Relaxed structures: Im-3m Cs(110) on Fm-3m HfB12(110)

3 cells of Cs(110) on 2 of HfB12(110), with [1-1-1] along [1-10]; the film is strained by −2.4% and −2.4% in the plane and +1.6% along its normal. The learned potential PET-MAD placed the film on the substrate, for up to three pairs of terminations. DFT then relaxed up to 6 Å on each side of the interface, with the rest of the substrate held and the rest of the film rigid, and the same atoms of each slab alone.

The interface (B96Cs9Hf8), relaxed in r2SCAN+rVV10:
113
Lattice="5.2068 0 0 0 14.7272 0 0 0 34.56" pbc="T T F"
B 1.742 3.676 6.715
B 3.484 3.676 6.715
Hf 0.009 7.362 6.747
B 1.742 11.04 6.715
B 3.484 11.04 6.715
Hf 0.009 14.726 6.747
B 0.835 2.297 6.99
B 4.382 2.289 6.987
B 0.838 5.055 7.01
B 4.381 5.064 7.002
B 0.835 9.661 6.99
B 4.382 9.653 6.987
B 0.838 12.419 7.01
B 4.381 12.428 7.002
B 2.596 0.001 7.095
B 2.596 7.365 7.095
B 5.2 3.675 7.863
B 5.2 11.039 7.863
B 1.718 1.183 7.957
B 3.499 1.168 7.951
B 1.718 6.181 7.961
B 3.5 6.196 7.954
B 1.718 8.546 7.957
B 3.499 8.532 7.951
B 1.718 13.545 7.961
B 3.5 13.559 7.954
B 0.845 0.002 8.987
B 4.37 0.002 8.989
B 0.845 7.366 8.987
B 4.37 7.365 8.989
Hf 2.606 3.687 9.11
Hf 2.606 11.051 9.11
B 0 3.682 9.612
B 0 11.045 9.612
B 1.734 1.29 9.747
B 3.475 1.29 9.743
B 1.735 6.077 9.749
B 3.475 6.078 9.746
B 1.734 8.653 9.747
B 3.475 8.654 9.743
B 1.735 13.441 9.749
B 3.475 13.441 9.746
B 2.606 0.002 10.621
B 0.882 2.461 10.568
B 4.327 2.459 10.568
B 0.882 4.905 10.567
B 4.325 4.905 10.567
B 2.606 7.366 10.621
B 0.882 9.825 10.568
B 4.327 9.823 10.568
B 0.882 12.268 10.567
B 4.325 12.268 10.567
Hf 0.051 0 11.27
Hf 0.033 7.362 11.309
B 1.82 3.68 11.525
B 1.82 11.049 11.526
B 3.522 3.663 11.62
B 3.523 11.065 11.621
B 2.453 0.002 12.336
B 4.409 2.235 12.31
B 4.354 5.063 12.338
B 4.355 9.664 12.339
B 4.41 12.494 12.308
B 0.941 2.459 12.405
B 0.897 4.879 12.406
B 2.429 7.365 12.368
B 0.897 9.85 12.407
B 0.94 12.271 12.404
B 4.999 3.644 13.148
B 4.997 11.085 13.147
B 3.655 0.933 13.153
B 3.561 6.319 13.203
B 3.562 8.409 13.204
B 3.655 13.796 13.151
B 1.881 1.338 13.31
B 1.726 6.072 13.29
B 1.726 8.657 13.291
B 1.881 13.392 13.309
Hf 2.61 3.747 13.982
Hf 2.608 10.983 13.984
B 4.588 0 14.402
B 0.926 7.364 14.443
B 4.423 7.364 14.359
B 1.084 0.001 14.459
B 4.905 3.558 14.831
B 4.903 11.171 14.829
B 1.96 1.479 15.03
B 1.959 13.252 15.03
B 1.714 5.885 15.079
B 3.455 6.133 15.135
B 3.455 8.596 15.136
B 1.713 8.844 15.079
B 3.632 0.901 15.609
B 4.48 4.954 15.638
B 4.479 9.775 15.639
B 3.631 13.828 15.612
B 4.762 2.068 15.711
B 2.299 7.364 15.684
B 1.021 11.929 15.748
B 4.759 12.659 15.713
B 2.264 0.001 15.834
B 1.023 2.801 15.751
B 0.86 4.506 15.794
B 0.859 10.223 15.793
Cs 5.152 7.363 17.83
Cs 3.077 2.866 18.194
Cs 3.037 11.88 18.2
Cs 0.35 0.059 22.914
Cs 2.086 4.968 22.914
Cs 3.821 9.877 22.914
Cs 3.823 2.512 27.332
Cs 0.351 7.421 27.332
Cs 2.087 12.33 27.332

The strained slab of Im-3m Cs(110) alone (Cs9), relaxed in r2SCAN+rVV10:
9
Lattice="5.2068 0 0 0 14.7272 0 0 0 22.4" pbc="T T F"
Cs 3.969 2.614 6.772
Cs 0.494 7.536 6.768
Cs 2.24 12.429 6.778
Cs 0.456 0.205 11.214
Cs 2.191 5.114 11.214
Cs 3.927 10.023 11.214
Cs 3.928 2.658 15.632
Cs 0.457 7.567 15.632
Cs 2.192 12.476 15.632

The interface (B96Cs9Hf8), relaxed in r2SCAN+rVV10:
113
Lattice="5.2068 0 0 0 14.7272 0 0 0 34.56" pbc="T T F"
B 2.17 -0.001 6.757
B 4.588 2.184 6.8
B 0.958 2.848 6.757
B 0.966 4.519 6.753
B 4.606 5.2 6.791
B 2.17 7.362 6.757
B 4.588 9.548 6.8
B 0.958 10.212 6.757
B 0.966 11.883 6.753
B 4.606 12.563 6.791
B 3.558 6.418 7.15
B 3.558 13.782 7.15
B 3.557 0.953 7.161
B 3.557 8.317 7.161
B 1.786 1.474 7.423
B 1.796 5.884 7.432
B 1.786 8.838 7.423
B 1.796 13.248 7.432
B 4.828 3.688 7.494
B 4.828 11.052 7.494
B 0.968 7.361 8.117
B 0.968 14.725 8.117
B 4.478 7.361 8.294
B 4.478 14.725 8.294
Hf 2.622 3.681 8.558
Hf 2.622 11.045 8.558
B 3.503 1.242 9.121
B 3.5 6.12 9.118
B 3.503 8.605 9.121
B 3.5 13.483 9.118
B 1.746 1.273 9.186
B 5.108 3.683 9.191
B 1.748 6.088 9.188
B 1.746 8.637 9.186
B 5.108 11.047 9.191
B 1.748 13.452 9.188
B 2.603 -0.001 10.039
B 0.878 2.441 10.025
B 4.319 2.39 10.045
B 0.876 4.924 10.027
B 4.315 4.973 10.043
B 2.603 7.363 10.039
B 0.878 9.805 10.025
B 4.319 9.754 10.045
B 0.876 12.288 10.027
B 4.315 12.336 10.043
Hf 0 0 10.916
B 1.768 3.682 10.916
B 3.439 3.682 10.916
Hf 0 7.364 10.916
B 1.768 11.045 10.916
B 3.439 11.045 10.916
B 2.623 0.003 11.716
B 2.622 7.361 11.72
B 4.299 2.446 11.837
B 0.86 2.46 11.818
B 0.861 4.9 11.823
B 4.298 4.917 11.839
B 0.862 9.825 11.816
B 4.3 9.804 11.831
B 0.861 12.269 11.815
B 4.3 12.288 11.827
B 1.729 1.266 12.6
B 1.731 6.093 12.61
B 1.731 8.633 12.606
B 1.73 13.462 12.599
B 3.468 1.268 12.669
B 3.466 6.092 12.678
B 3.468 8.631 12.668
B 3.471 13.464 12.66
B 5.169 3.682 12.796
B 5.166 11.046 12.772
Hf 2.553 3.659 13.277
Hf 2.556 11.066 13.269
B 0.892 0 13.441
B 4.415 0.004 13.415
B 0.89 7.364 13.441
B 4.416 7.361 13.415
B 1.799 1.237 14.389
B 1.798 6.136 14.398
B 1.794 8.601 14.387
B 1.795 13.484 14.381
B 3.546 1.07 14.509
B 3.547 6.315 14.521
B 3.547 8.425 14.497
B 5.076 11.041 14.511
B 3.545 13.649 14.487
B 5.085 3.688 14.55
B 0.919 2.366 15.336
B 0.907 9.73 15.324
B 0.912 12.35 15.311
B 4.468 2.271 15.416
B 0.914 5.012 15.351
B 4.467 5.105 15.422
B 2.518 7.386 15.419
B 4.461 9.63 15.383
B 4.462 12.453 15.377
B 2.52 14.709 15.398
B 3.556 3.688 15.639
B 3.554 11.042 15.609
B 1.899 3.695 15.697
Hf 0.141 7.379 15.675
B 1.908 11.034 15.686
Hf 0.139 14.714 15.668
Cs 2.633 1.703 18.311
Cs 2.629 5.674 18.301
Cs 0.07 11.068 18.359
Cs 3.852 3.818 23.112
Cs 0.38 8.727 23.112
Cs 2.116 13.637 23.112
Cs 0.381 1.363 27.53
Cs 2.117 6.272 27.53
Cs 3.853 11.181 27.53

The interface (B96Cs9Hf8), relaxed in r2SCAN+rVV10:
113
Lattice="5.2068 0 0 0 14.7272 0 0 0 35.84" pbc="T T F"
B 4.049 2.258 6.948
B 4.049 9.621 6.948
B 4.047 5.118 6.953
B 4.047 12.481 6.953
B 4.699 3.687 7.203
B 4.699 11.051 7.203
B 3.295 0.945 7.513
B 3.285 6.425 7.517
B 3.295 8.308 7.513
B 3.285 13.789 7.517
B 4.584 0 8.315
B 4.584 7.364 8.315
B 1.092 0.001 8.438
B 1.092 7.365 8.438
Hf 2.783 3.685 8.648
Hf 2.783 11.049 8.648
B 1.969 1.356 8.881
B 5.17 3.684 8.92
B 1.971 6.011 8.884
B 1.969 8.72 8.881
B 5.17 11.047 8.92
B 1.971 13.375 8.884
B 3.624 1.178 9.235
B 3.623 6.188 9.236
B 3.624 8.542 9.235
B 3.623 13.552 9.236
B 1.024 2.576 9.798
B 1.024 4.787 9.798
B 1.024 9.94 9.798
B 1.024 12.151 9.798
B 2.424 0.002 9.963
B 4.456 2.408 10.01
B 4.456 4.958 10.007
B 2.424 7.365 9.963
B 4.456 9.771 10.01
B 4.456 12.322 10.007
B 1.85 3.682 10.906
B 3.533 3.684 10.904
B 1.85 11.045 10.906
B 3.533 11.048 10.904
Hf 5.1 0.002 11.034
Hf 5.1 7.366 11.034
B 2.541 0 11.655
B 0.896 2.409 11.654
B 0.897 4.954 11.654
B 2.541 7.364 11.655
B 0.896 9.773 11.654
B 0.897 12.318 11.654
B 4.363 2.417 11.754
B 4.364 4.946 11.753
B 4.363 9.781 11.754
B 4.364 12.309 11.753
B 3.496 6.13 12.547
B 1.707 8.591 12.526
B 1.712 13.496 12.528
B 3.496 1.235 12.551
B 1.73 1.279 12.553
B 0.079 3.68 12.562
B 1.726 6.088 12.551
B 3.477 8.605 12.635
B 5.2 11.046 12.646
B 3.48 13.488 12.63
Hf 2.767 3.676 13.267
Hf 2.508 11.052 13.258
B 0.883 0.035 13.461
B 4.4 0.026 13.46
B 0.879 7.331 13.469
B 4.396 7.337 13.464
B 0.094 3.677 14.195
B 1.737 1.334 14.34
B 1.728 6.028 14.331
B 1.822 8.64 14.267
B 5.075 11.047 14.342
B 1.821 13.458 14.274
B 3.502 1.314 14.383
B 3.49 6.043 14.373
B 3.575 8.515 14.515
B 3.579 13.575 14.515
B 4.314 4.772 15.142
B 0.965 9.832 15.055
B 0.966 12.264 15.065
B 0.924 2.558 15.224
B 4.323 2.583 15.158
B 0.916 4.806 15.216
B 2.586 0.079 15.342
B 2.575 7.285 15.324
B 4.516 9.705 15.443
B 4.518 12.389 15.446
Hf 0.051 0.085 15.701
Hf 0.027 7.263 15.72
B 3.563 11.051 15.804
B 1.868 11.045 16.038
B 3.698 3.676 16.485
B 1.794 3.697 16.658
B 0.824 9.783 16.745
B 5.036 2.654 16.814
B 5.029 4.725 16.773
B 0.829 12.306 16.762
B 2.041 0.427 17.022
B 1.298 1.97 17.04
B 1.28 5.413 17.014
B 2.04 6.95 16.992
B 1.521 8.414 17.304
B 1.551 13.67 17.312
Cs 3.509 10.705 18.86
Cs 4.583 0.606 19.472
Cs 3.45 5.316 19.474
Cs 3.637 3.038 24.016
Cs 0.166 7.947 24.016
Cs 1.901 12.857 24.016
Cs 0.167 0.583 28.434
Cs 1.903 5.492 28.434
Cs 3.638 10.401 28.434
